Relaxed structures: P63/mmc NbSe2(0001) on P63/mmc Co(0001)

7 cells of NbSe2(0001) on 13 of Co(0001), with [41-50] along [7-5-20]; the film is strained by −3.0% and −3.0% in the plane and +1.9% along its normal. The learned potential PET-MAD placed the film on the substrate, for up to three pairs of terminations. DFT then relaxed up to 6 Å on each side of the interface, with the rest of the substrate held and the rest of the film rigid, and the same atoms of each slab alone.

The interface (78 Co, 14 Nb and 28 Se atoms), relaxed in r2SCAN+rVV10:
120
Lattice="-2.4663 8.5434 0 -6.1656 -6.4075 0 0 0 35.84" pbc="T T F"
Co -6.166 -4.984 6.991
Co -4.933 -2.848 6.991
Co -6.166 -0.712 6.991
Co -3.699 -0.712 6.991
Co -1.233 -0.712 6.991
Co -7.399 1.424 6.991
Co -4.933 1.424 6.991
Co -2.466 1.424 6.991
Co -6.166 3.56 6.991
Co -3.699 3.56 6.991
Co -1.233 3.56 6.991
Co -4.933 5.696 6.991
Co -2.466 5.696 6.991
Co -6.166 -3.56 8.992
Co -3.699 -3.56 8.992
Co -7.399 -1.424 8.992
Co -4.933 -1.424 8.992
Co -2.466 -1.424 8.992
Co -6.166 0.712 8.992
Co -3.699 0.712 8.992
Co -1.233 0.712 8.992
Co -7.399 2.848 8.992
Co -4.933 2.848 8.992
Co -2.466 2.848 8.992
Co -3.699 4.984 8.992
Co -2.466 7.12 8.992
Co -6.166 -4.984 10.994
Co -4.933 -2.848 10.994
Co -6.166 -0.712 10.994
Co -3.699 -0.712 10.994
Co -1.233 -0.712 10.994
Co -7.399 1.424 10.994
Co -4.933 1.424 10.994
Co -2.466 1.424 10.994
Co -6.166 3.56 10.994
Co -3.699 3.56 10.994
Co -1.233 3.56 10.994
Co -4.933 5.696 10.994
Co -2.466 5.696 10.994
Co -6.168 -3.552 12.942
Co -3.7 -3.552 12.943
Co -7.399 -1.418 12.945
Co -7.4 2.855 12.943
Co -3.701 4.989 12.945
Co -2.468 7.128 12.944
Co -4.934 -1.413 12.954
Co -2.47 -1.414 12.955
Co -6.163 0.72 12.954
Co -3.702 0.72 12.969
Co -1.239 0.718 12.956
Co -4.931 2.852 12.956
Co -2.47 2.851 12.954
Co -6.157 -4.991 14.988
Co -4.934 -2.859 14.986
Co -6.168 -0.723 15.008
Co -3.694 -0.718 15.031
Co -1.225 -0.716 15.011
Co -7.391 1.414 14.996
Co -4.934 1.411 15.04
Co -2.469 1.419 15.037
Co -1.237 3.548 14.992
Co -6.167 3.558 14.989
Co -3.703 3.555 15.015
Co -4.932 5.695 14.992
Co -2.466 5.69 14.988
Co -6.191 -3.571 16.903
Co -3.687 -3.534 16.905
Co -7.427 -1.439 16.905
Co -4.959 -1.426 16.927
Co -1.214 0.691 16.94
Co -7.374 2.821 16.904
Co -4.923 2.869 16.943
Co -3.695 5.013 16.914
Co -2.445 7.1 16.913
Co -2.461 -1.407 16.956
Co -6.161 0.697 16.971
Co -3.699 0.712 17.008
Co -2.477 2.843 16.967
Se -5.26 -0.471 19.141
Se -1.932 -0.196 19.133
Se -3.831 2.553 19.127
Se -2.442 5.614 19.089
Se -6.642 -3.549 19.211
Se -3.348 -3.251 19.214
Se -7.201 2.29 19.199
Nb -5.091 -2.381 20.898
Nb -7.026 0.319 20.855
Nb -3.676 0.637 20.869
Nb -0.367 0.905 20.889
Nb -5.565 3.355 20.89
Nb -2.269 3.696 20.859
Nb -4.188 6.423 20.862
Se -6.671 -3.546 22.547
Se -3.315 -3.237 22.547
Se -7.195 2.254 22.543
Se -2.436 5.613 22.542
Se -5.268 -0.461 22.559
Se -1.93 -0.208 22.561
Se -3.819 2.556 22.564
Se -4.893 -4.366 25.581
Se -6.831 -1.62 25.581
Se -3.484 -1.315 25.581
Se -5.422 1.431 25.581
Se -2.075 1.736 25.581
Se -4.012 4.482 25.581
Se -2.603 7.533 25.581
Nb -5.066 -2.435 27.268
Nb -7.004 0.311 27.268
Nb -3.657 0.616 27.268
Nb -0.31 0.922 27.268
Nb -5.595 3.362 27.268
Nb -2.248 3.668 27.268
Nb -4.186 6.414 27.268
Se -4.891 -4.369 28.977
Se -6.829 -1.623 28.977
Se -3.482 -1.318 28.977
Se -5.42 1.428 28.977
Se -2.073 1.733 28.977
Se -4.011 4.48 28.977
Se -2.601 7.531 28.977

The strained slab of P63/mmc NbSe2(0001) alone (14 Nb and 28 Se atoms), relaxed in r2SCAN+rVV10:
42
Lattice="-2.4663 8.5434 0 -6.1656 -6.4075 0 0 0 23.04" pbc="T T F"
Se -6.668 -3.541 6.619
Se -3.321 -3.236 6.619
Se -5.258 -0.49 6.619
Se -1.911 -0.185 6.619
Se -7.196 2.256 6.619
Se -3.849 2.561 6.619
Se -2.44 5.612 6.619
Nb -5.093 -2.418 8.326
Nb -7.03 0.328 8.326
Nb -3.683 0.633 8.326
Nb -0.336 0.939 8.326
Nb -5.621 3.38 8.326
Nb -2.274 3.685 8.326
Nb -4.212 6.431 8.326
Se -6.675 -3.548 10.018
Se -3.328 -3.243 10.018
Se -5.266 -0.497 10.018
Se -1.919 -0.192 10.018
Se -7.204 2.249 10.018
Se -3.857 2.555 10.018
Se -2.447 5.606 10.018
Se -4.907 -4.361 12.996
Se -6.845 -1.615 12.996
Se -3.498 -1.31 12.996
Se -5.436 1.436 12.996
Se -2.089 1.741 12.996
Se -4.026 4.487 12.996
Se -2.617 7.538 12.996
Nb -5.08 -2.43 14.683
Nb -7.018 0.316 14.683
Nb -3.671 0.621 14.683
Nb -0.324 0.927 14.683
Nb -5.609 3.368 14.683
Nb -2.262 3.673 14.683
Nb -4.2 6.419 14.683
Se -4.905 -4.364 16.392
Se -6.843 -1.618 16.392
Se -3.496 -1.313 16.392
Se -5.434 1.433 16.392
Se -2.087 1.738 16.392
Se -4.025 4.485 16.392
Se -2.615 7.536 16.392
